Trigonal Au4Ga3Bi3 from first principles

This crystal was modelled from Au4Ga3Sb3 (P3m1; itself a constructed crystal) by replacing Sb by Bi.

How was it computed?
r2SCAN: meta-GGA DFT (our DFT code), gave the structure
PBEsol: plane-wave DFT (our DFT code), relaxed for itself
PET-OMAD-S: machine-learned potential, relaxed for itself

Computing times, on virtual CPUs of a shared Intel Xeon server
Method | k-points | One run
r2SCAN (our DFT code) | 9×9×3 | 3.4 min on 1 CPU
PBEsol (our DFT code) | 9×9×3 | 1.9 min on 1 CPU
revTPSS (VASP) | 9×9×3 | not given
HISS (our DFT code) | 9×9×3 | 1.8 min on 12 CPUs
HSE06 (our DFT code) | 9×9×3 | 96 s on 12 CPUs
PET-OMAD-S | n/a | under 1 s on 1 CPU
One run is the wall time to compute the 10-atom cell from scratch, at fixed geometry with those k-points, plus any analysis of its bands, orbitals and charges, which differs between methods.

The density of states is a broadened average over interpolated bands, and can be 20% or more from the value at the Fermi level itself.

Where are the atoms?
Trigonal, P3m1 (No. 156), with a = 4.454 Å, c = 13.675 Å
Ga 1a (0, 0, 0.4262), 1a (0, 0, 0.7635), 1b (1/3, 2/3, 0.2921)
Bi 1b (1/3, 2/3, 0.9207), 1c (2/3, 1/3, 0.1210), 1c (2/3, 1/3, 0.5940)
Au 1a (0, 0, 0.0115), 1a (0, 0, 0.2383), 1b (1/3, 2/3, 0.4803), 1b (1/3, 2/3, 0.7103)

What does the calculation predict?
Property | Method and value
Formation energy (eV/atom) | r2SCAN gives −0.068, PBEsol gives −0.111, PET-OMAD-S gives −0.102
Volume per atom (Å³) | r2SCAN gives 23.49, PBEsol gives 22.97, PET-OMAD-S gives 22.86
Bulk modulus (GPa) | PBEsol gives 80, PET-OMAD-S gives 77
Density of states at E_F (states/eV per atom) | r2SCAN gives 0.39, PBEsol gives 0.39

It has no band gap in r2SCAN, and the states at the Fermi level are mainly Bi p and Ga p. It has none in HISS or HSE06 either. MS1 in the program VASP has no result, as its relaxation didn't settle in 14 steps.

What is known of its stability?
At 0 K, r2SCAN finds almost no stiffness against one strain, though PBEsol finds no imaginary vibration at the zone centre.